Relaxed structures from a DFT study of a free-standing 0.82 nm thick (111) film of CoSi2 (Fm-3m); 8 atomic layers, both faces Si-terminated and cut 1.53 Å above the next Si layer

They can include metastable forms, forms that only their symmetry keeps from distorting, and reference structures, such as a clean host or a free molecule. Many lattices were held, and may come from another functional.

A film (2 Co and 6 Si atoms), relaxed in PBEsol:
8
Lattice="3.757 0 0 1.8785 3.2536 0 0 0 22.7" pbc="T T F"
Si 1.878 1.085 7.461
Si 3.757 2.169 8.926
Co 1.878 1.085 9.755
Si 0 0 10.638
Si 1.878 1.085 12.062
Co 0 0 12.945
Si 3.757 2.169 13.774
Si 0 0 15.239

A film (2 Co and 6 Si atoms), relaxed in r2SCAN:
8
Lattice="3.757 0 0 1.8785 3.2536 0 0 0 22.7" pbc="T T F"
Si 1.878 1.085 7.471
Si 3.757 2.169 8.919
Co 1.878 1.085 9.752
Si 0 0 10.642
Si 1.878 1.085 12.058
Co 0 0 12.948
Si 3.757 2.169 13.781
Si 0 0 15.229
